Relaxed structures from a DFT study of the C11b MoSi2(110) / 4 atomic planes of bcc Ta(110) / C11b MoSi2(110) junction

They can include metastable forms and reference structures, such as a clean host or a free molecule. Learned potentials proposed many of the starting structures, and made any amorphous part.

The stack (30 Mo, 60 Si and 28 Ta atoms), relaxed in r2SCAN under constraints:
118
Lattice="4.5766 0 0 -2.2883 11.6738 0 0 0 43" pbc="T T F"
Mo 2.288 0 6.5
Si 0 1.282 6.5
Si 2.288 2.61 6.5
Mo 0 3.891 6.5
Si 2.288 5.173 6.5
Si 0 6.501 6.5
Mo 2.288 7.783 6.5
Si 0 9.064 6.5
Si 2.288 10.392 6.5
Mo 0 0 8.763
Si 2.288 1.282 8.763
Si 0 2.61 8.763
Mo 2.288 3.891 8.763
Si 0 5.173 8.763
Si 2.288 6.501 8.763
Mo 0 7.783 8.763
Si 2.288 9.064 8.763
Si 0 10.392 8.763
Mo 2.286 0.003 11.012
Si -0.001 1.288 11.028
Si 2.288 2.609 11.032
Mo 0 3.891 11.023
Si 2.288 5.173 11.032
Si 0.001 6.495 11.027
Mo 2.29 7.78 11.012
Si 0 9.065 11.025
Si 2.288 10.391 11.025
Mo 4.555 0.003 13.274
Si 2.268 1.292 13.284
Si -0.021 2.593 13.306
Mo 2.288 3.891 13.304
Si 0.021 5.189 13.304
Si 2.308 6.49 13.281
Mo 0.022 7.78 13.272
Si 2.286 9.079 13.27
Si 0.003 10.378 13.272
Mo -0.002 3.891 15.515
Mo 2.347 7.788 15.452
Si 0.081 9.088 15.548
Si 2.211 10.366 15.548
Mo -0.058 11.669 15.457
Si -0.153 1.265 15.625
Si 2.244 2.593 15.57
Si 2.328 5.195 15.563
Si 0.153 6.517 15.619
Ta 1.069 8.019 17.843
Ta -1.142 9.718 17.818
Ta 1.227 1.459 17.856
Ta 3.476 3.05 17.94
Ta 1.113 4.699 17.93
Ta -1.217 6.299 17.852
Ta 1.226 11.417 17.85
Ta -1.158 8.051 20.212
Ta 1.149 9.716 20.232
Ta -1.121 11.38 20.221
Ta 3.454 1.379 20.274
Ta 1.153 3.033 20.286
Ta 3.431 4.72 20.277
Ta 1.133 6.374 20.265
Ta -1.124 6.382 22.545
Ta 1.154 8.036 22.532
Ta -1.145 9.723 22.524
Ta 1.131 11.377 22.536
Ta 1.129 1.376 22.589
Ta 3.436 3.04 22.578
Ta 1.166 4.705 22.598
Ta -1.103 8.056 24.879
Ta 1.11 9.706 24.87
Ta 3.358 1.34 24.96
Ta 1.15 3.039 24.992
Ta 3.516 4.737 24.967
Ta 1.226 6.457 24.957
Ta -1.218 11.297 24.954
Si -0.145 6.243 27.19
Si 2.255 7.566 27.246
Si 2.339 10.168 27.241
Si 0.161 11.495 27.185
Si 2.374 2.394 27.262
Si -0.073 3.672 27.262
Mo 0.009 8.869 27.295
Mo 0.066 1.091 27.354
Mo 2.237 4.973 27.358
Mo 2.317 1.084 29.536
Si 0.004 2.382 29.539
Si 2.298 3.682 29.54
Mo -0.014 4.98 29.538
Si 2.276 6.27 29.529
Si -0.014 7.572 29.506
Mo 2.296 8.87 29.506
Si 0.029 10.167 29.504
Si 2.316 11.469 29.527
Mo 0.009 1.084 31.798
Si 2.296 2.37 31.785
Si 0.007 3.696 31.785
Mo 2.294 4.981 31.799
Si 0.006 6.266 31.783
Si 2.295 7.588 31.778
Mo 0.007 8.87 31.787
Si 2.296 10.152 31.778
Si 0.009 11.473 31.782
Mo 2.296 1.087 34.048
Si 0.007 2.369 34.048
Si 2.296 3.697 34.048
Mo 0.007 4.979 34.048
Si 2.296 6.26 34.048
Si 0.007 7.588 34.048
Mo 2.296 8.87 34.048
Si 0.007 10.152 34.048
Si 2.296 11.48 34.048
Mo 0.007 1.087 36.311
Si 2.296 2.369 36.311
Si 0.007 3.697 36.311
Mo 2.296 4.979 36.311
Si 0.007 6.26 36.311
Si 2.296 7.588 36.311
Mo 0.007 8.87 36.311
Si 2.296 10.152 36.311
Si 0.007 11.48 36.311

The stack (30 Mo, 60 Si and 28 Ta atoms), relaxed in r2SCAN under constraints:
118
Lattice="4.5766 0 0 -2.2883 11.6738 0 0 0 43" pbc="T T F"
Mo 2.288 0 6.5
Si 0 1.282 6.5
Si 2.288 2.61 6.5
Mo 0 3.891 6.5
Si 2.288 5.173 6.5
Si 0 6.501 6.5
Mo 2.288 7.783 6.5
Si 0 9.064 6.5
Si 2.288 10.392 6.5
Mo 0 0 8.763
Si 2.288 1.282 8.763
Si 0 2.61 8.763
Mo 2.288 3.891 8.763
Si 0 5.173 8.763
Si 2.288 6.501 8.763
Mo 0 7.783 8.763
Si 2.288 9.064 8.763
Si 0 10.392 8.763
Mo 2.288 0 11.022
Si -0.001 1.282 11.032
Si 2.287 2.604 11.028
Mo -0.002 3.889 11.012
Si 2.288 5.174 11.026
Si 0 6.5 11.025
Mo 2.29 7.785 11.012
Si 0.001 9.07 11.028
Si 2.289 10.391 11.032
Mo 0 0 13.302
Si 2.266 1.298 13.304
Si -0.02 2.6 13.282
Mo 2.267 3.889 13.274
Si 0.002 5.187 13.272
Si 2.286 6.487 13.272
Mo 0.021 7.784 13.273
Si 2.308 9.074 13.282
Si 0.022 10.375 13.304
Mo 2.288 0 15.51
Mo -0.06 3.895 15.457
Mo 2.348 7.779 15.457
Si -0.046 1.3 15.564
Si 2.132 2.625 15.622
Si 2.211 5.198 15.551
Si 0.077 6.476 15.551
Si 0.156 9.049 15.621
Si 2.333 10.373 15.563
Ta 1.222 4.146 17.85
Ta -1.144 5.838 17.825
Ta 1.067 7.529 17.849
Ta 1.181 0.832 17.927
Ta 3.507 2.429 17.854
Ta -1.218 9.247 17.854
Ta 1.109 10.845 17.926
Ta 3.449 4.179 20.228
Ta -1.16 7.497 20.227
Ta 3.437 0.847 20.258
Ta 1.159 2.503 20.264
Ta 1.145 5.838 20.253
Ta 1.13 9.173 20.263
Ta -1.148 10.829 20.258
Ta 1.148 0.847 22.549
Ta 3.447 2.503 22.543
Ta -1.158 9.173 22.542
Ta 1.139 10.829 22.548
Ta 1.16 4.179 22.579
Ta -1.144 5.838 22.554
Ta 1.129 7.497 22.578
Ta 3.466 0.83 24.881
Ta -1.182 10.843 24.879
Ta 1.218 2.429 24.954
Ta 3.511 4.147 24.958
Ta 1.147 5.84 24.982
Ta -1.22 7.53 24.956
Ta 1.07 9.247 24.951
Si 2.247 1.313 27.246
Si -0.154 2.636 27.186
Si 2.447 9.059 27.184
Si 0.049 10.386 27.242
Mo 0.003 0.011 27.297
Si -0.077 5.208 27.255
Si 2.365 6.486 27.257
Mo 0.062 7.789 27.349
Mo 2.23 3.906 27.351
Mo 2.291 0.011 29.505
Si -0.019 1.31 29.504
Si 2.271 2.611 29.525
Mo -0.02 3.9 29.534
Si 2.292 5.198 29.535
Si -0.001 6.497 29.534
Mo 2.312 7.795 29.533
Si 0.023 9.085 29.524
Si 2.312 10.386 29.503
Mo 0.002 0.011 31.785
Si 2.29 1.293 31.776
Si 0.001 2.615 31.78
Mo 2.288 3.9 31.795
Si 0.002 5.185 31.782
Si 2.291 6.511 31.782
Mo 0.004 7.796 31.795
Si 2.292 9.081 31.779
Si 0.003 10.402 31.775
Mo 2.291 0.011 34.045
Si 0.002 1.293 34.045
Si 2.291 2.621 34.045
Mo 0.002 3.902 34.045
Si 2.291 5.184 34.045
Si 0.002 6.512 34.045
Mo 2.291 7.794 34.045
Si 0.002 9.075 34.045
Si 2.291 10.403 34.045
Mo 0.002 0.011 36.307
Si 2.291 1.293 36.307
Si 0.002 2.621 36.307
Mo 2.291 3.902 36.307
Si 0.002 5.184 36.307
Si 2.291 6.512 36.307
Mo 0.002 7.794 36.307
Si 2.291 9.075 36.307
Si 0.002 10.403 36.307

One of the parted halves (15 Mo, 30 Si and 28 Ta atoms), relaxed in r2SCAN with the first 18 atoms held:
73
Lattice="4.5766 0 0 -2.2883 11.6738 0 0 0 43" pbc="T T F"
Mo 2.288 0 6.5
Si 0 1.282 6.5
Si 2.288 2.61 6.5
Mo 0 3.891 6.5
Si 2.288 5.173 6.5
Si 0 6.501 6.5
Mo 2.288 7.783 6.5
Si 0 9.064 6.5
Si 2.288 10.392 6.5
Mo 0 0 8.763
Si 2.288 1.282 8.763
Si 0 2.61 8.763
Mo 2.288 3.891 8.763
Si 0 5.173 8.763
Si 2.288 6.501 8.763
Mo 0 7.783 8.763
Si 2.288 9.064 8.763
Si 0 10.392 8.763
Mo 2.288 0 11.023
Si -0.001 1.282 11.033
Si 2.287 2.603 11.028
Mo -0.002 3.888 11.012
Si 2.287 5.174 11.026
Si -0.001 6.5 11.026
Mo 2.29 7.786 11.012
Si 0.001 9.07 11.028
Si 2.289 10.392 11.034
Mo 0 0 13.305
Si 2.267 1.297 13.309
Si -0.019 2.599 13.285
Mo 2.267 3.889 13.272
Si 0.002 5.187 13.272
Si 2.286 6.487 13.272
Mo 0.021 7.785 13.272
Si 2.308 9.074 13.285
Si 0.021 10.377 13.308
Mo 2.289 0 15.518
Mo -0.059 3.899 15.455
Si 2.209 5.194 15.546
Si 0.081 6.479 15.546
Mo 2.349 7.775 15.457
Si -0.04 1.299 15.572
Si 2.134 2.627 15.625
Si 0.158 9.046 15.625
Si 2.331 10.374 15.57
Ta -1.142 5.834 17.818
Ta 1.182 0.828 17.941
Ta 3.514 2.422 17.855
Ta 1.23 4.136 17.852
Ta 1.062 7.531 17.852
Ta -1.222 9.245 17.856
Ta 1.11 10.839 17.942
Ta 3.455 4.178 20.22
Ta 1.146 5.833 20.241
Ta -1.163 7.489 20.22
Ta 3.437 0.851 20.262
Ta 1.162 2.5 20.263
Ta 1.129 9.167 20.263
Ta -1.145 10.817 20.261
Ta 1.146 0.83 22.583
Ta 3.431 2.502 22.582
Ta 1.142 4.169 22.566
Ta -1.142 5.834 22.565
Ta 1.149 7.499 22.566
Ta -1.14 9.165 22.581
Ta 1.145 10.837 22.584
Ta 3.431 0.831 24.836
Ta 1.138 2.504 24.828
Ta 3.425 4.176 24.833
Ta 1.146 5.834 24.824
Ta -1.133 7.492 24.832
Ta 1.154 9.163 24.828
Ta -1.14 10.835 24.836

One of the parted halves (15 Mo and 30 Si atoms), relaxed in r2SCAN with the first 18 atoms held:
45
Lattice="4.5766 0 0 -2.2883 11.6738 0 0 0 43" pbc="T T F"
Mo 2.291 0.011 34.045
Si 0.002 1.293 34.045
Si 2.291 2.621 34.045
Mo 0.002 3.902 34.045
Si 2.291 5.184 34.045
Si 0.002 6.512 34.045
Mo 2.291 7.794 34.045
Si 0.002 9.075 34.045
Si 2.291 10.403 34.045
Mo 0.002 0.011 36.307
Si 2.291 1.293 36.307
Si 0.002 2.621 36.307
Mo 2.291 3.902 36.307
Si 0.002 5.184 36.307
Si 2.291 6.512 36.307
Mo 0.002 7.794 36.307
Si 2.291 9.075 36.307
Si 0.002 10.403 36.307
Si 2.282 1.267 27.264
Si 0.006 2.645 27.263
Si -0.006 5.158 27.264
Si 2.296 6.536 27.263
Si 2.284 9.049 27.264
Si 0.005 10.427 27.263
Mo -0.001 0.01 27.352
Mo 2.288 3.901 27.353
Mo 0.002 7.792 27.352
Mo 2.288 0.01 29.547
Si 0 1.289 29.5
Si 2.289 2.623 29.5
Mo 0.001 3.902 29.547
Si 2.289 5.18 29.5
Si 0.001 6.515 29.5
Mo 2.289 7.793 29.547
Si 0 9.071 29.5
Si 2.289 10.406 29.5
Mo 0.001 0.011 31.794
Si 2.29 1.3 31.78
Si 0.002 2.614 31.779
Mo 2.29 3.902 31.794
Si 0.002 5.191 31.78
Si 2.29 6.505 31.779
Mo 0.002 7.794 31.794
Si 2.29 9.082 31.78
Si 0.002 10.396 31.779
